Relaxed surfaces of AgCuHgSiTe4 (I-4)

Miller indices refer to the conventional cell with roughly a = 6.3 Å, c = 12.1 Å. A slab's termination, or an adsorbate's site, needn't be the most stable one. Unless it was free, the lattice is the bulk crystal's, which may come from another functional.

A (101) slab (6 Ag, 6 Cu, 6 Hg, 6 Si and 24 Te atoms), relaxed in r2SCAN with the first 22 atoms held:
48
Lattice="7.4903 0 0 -2.233 11.3962 0 0 0 31.1028" pbc="T T F"
Te 3.804 3.679 12.041
Te -1.057 9.377 12.041
Hg 1.117 2.94 12.768
Hg 3.745 8.638 12.768
Te -0.208 5.344 13.644
Te 2.421 11.042 13.644
Cu 4.862 4.668 14.159
Cu 0 10.366 14.159
Te 0.936 1.045 14.929
Te 3.564 6.744 14.929
Si 5.978 0.698 15.551
Si 1.117 6.396 15.551
Te 4.795 2.906 16.024
Te -0.066 8.604 16.024
Ag 2.233 2.425 16.943
Ag 4.862 8.123 16.943
Te 1.176 4.891 17.609
Te 3.804 10.59 17.609
Hg 5.978 4.153 18.335
Hg 1.117 9.851 18.335
Te 2.025 0.858 19.211
Te 4.654 6.556 19.211
Te 5.231 9.989 7.907
Te 2.391 4.496 8.035
Hg 3.248 2.022 8.45
Te 6.08 5.694 9.063
Cu 3.281 9.184 9.148
Cu 0.25 3.819 9.223
Te 1.34 10.932 9.325
Si -1.199 10.834 9.948
Si 3.826 5.269 10.041
Te -0.09 1.698 10.517
Te 2.46 7.358 10.587
Ag 4.755 1.173 11.285
Ag -0.243 6.821 11.269
Cu 7.087 0.177 19.748
Cu 2.25 5.807 19.79
Te 5.839 2.289 20.525
Te 0.892 7.935 20.462
Si 3.341 2.087 21.055
Si 5.952 7.449 21.203
Te 4.579 9.658 21.491
Te 2.333 4.231 21.791
Ag -0.383 4.213 22.018
Ag 1.832 9.805 22.15
Hg -0.946 10.916 22.726
Te 3.529 0.806 23.33
Te 5.948 6.295 23.323

A (101) slab (3 Ag, 3 Cu, 3 Hg, 3 Si and 12 Te atoms), relaxed in r2SCAN with the first 10 atoms held:
24
Lattice="6.2752 0 0 -3.1376 6.8014 0 0 0 30.2266" pbc="T T F"
Hg 0 6.584 11.891
Te -1.628 4.375 12.768
Cu 0 2.459 13.283
Te 4.934 0.412 14.053
Si 3.138 5.136 14.675
Te 1.628 3.137 15.147
Ag 3.138 1.012 16.067
Te -1.796 5.82 16.733
Hg 0 3.689 17.459
Te 4.647 1.48 18.335
Te 1.613 0.538 7.312
Te -1.349 3.118 8.267
Cu -0.402 5.449 8.419
Si 0.054 1.201 9.118
Te 1.717 5.927 9.715
Ag 3.329 3.753 10.375
Te 1.378 1.927 11.206
Cu 3.205 6.417 18.903
Te 1.802 4.348 19.55
Si 3.131 2.273 20.256
Te 1.522 0.381 20.857
Ag -0.201 4.867 21.39
Te 4.288 3.024 22.339
Hg 1.7 6.766 22.361

A (102) slab (5 Ag, 5 Cu, 5 Hg, 5 Si and 20 Te atoms), relaxed in r2SCAN with the first 8 atoms held:
40
Lattice="6.2752 0 0 0 17.4118 0 0 0 23.4149" pbc="T T F"
Te 1.628 4.229 11.55
Ag 3.138 1.921 11.741
Si 3.138 6.274 11.741
Cu 3.138 10.627 11.741
Hg 3.138 14.98 11.741
Te 1.341 17.232 11.735
Te 1.796 8.441 11.816
Te 1.51 12.607 11.865
Te 1.833 13.124 6.946
Te 1.191 4.38 7.074
Te 1.342 9.071 7.244
Te 1.393 17.175 7.507
Hg 2.68 2.325 8.01
Ag 2.401 6.632 7.95
Si 2.468 11.087 8.145
Cu 2.8 15.166 8.065
Ag 0.416 12.786 9.289
Cu 0.152 4.214 9.387
Te 4.878 15.038 9.445
Te 4.55 6.068 9.615
Hg 6.24 8.283 9.631
Te 4.479 10.893 9.566
Si 6.244 17.204 9.567
Te 4.977 2.013 9.66
Te 4.832 10.582 13.708
Hg 6.251 4.289 13.868
Te 4.463 6.441 13.91
Si 6.212 12.715 13.913
Te 4.734 1.702 14.014
Te 4.895 14.905 14.007
Cu 0.05 17.029 13.953
Ag 0.335 8.379 14.238
Si 2.683 1.823 15.359
Ag 2.596 14.844 15.443
Cu 2.575 6.127 15.544
Hg 2.701 10.231 15.55
Te 1.158 12.64 16.088
Te 1.484 17.247 16.106
Te 1.642 3.894 16.214
Te 1.527 8.061 16.682

A (103) slab (4 Ag, 4 Cu, 4 Hg, 4 Si and 16 Te atoms), relaxed in r2SCAN with the first 12 atoms held:
32
Lattice="6.2752 0 0 -3.1376 11.1811 0 0 0 27.6863" pbc="T T F"
Te 1.796 6.996 11.668
Cu 3.138 9.155 12.019
Te 1.51 11.073 12.526
Hg 0 2.244 12.866
Te 4.479 4.454 13.297
Ag 0 6.514 13.713
Te -1.51 8.815 13.974
Si 0 10.784 14.559
Te 1.796 1.713 15.054
Cu 3.138 3.872 15.406
Te 1.51 5.79 15.913
Hg 3.138 8.142 16.253
Te 1.264 8.636 7.328
Te 4.915 1.45 7.799
Si 2.36 10.399 8.614
Te 4.446 5.236 9.031
Cu -0.328 3.218 9.25
Hg 0.074 7.225 9.385
Te -1.877 9.916 9.921
Ag 3.496 0.618 10.034
Te 1.727 2.821 10.611
Si 3.137 4.894 11.178
Te 1.44 10.45 16.635
Te 4.845 3.467 17.297
Ag 0.357 1.149 17.387
Si -0.041 5.527 17.94
Cu -0.422 10.213 18.277
Te -1.247 7.756 18.423
Hg 2.748 2.782 19.04
Ag 3.021 6.548 19.6
Te 1.489 0.502 19.803
Te 1.029 4.951 20.147
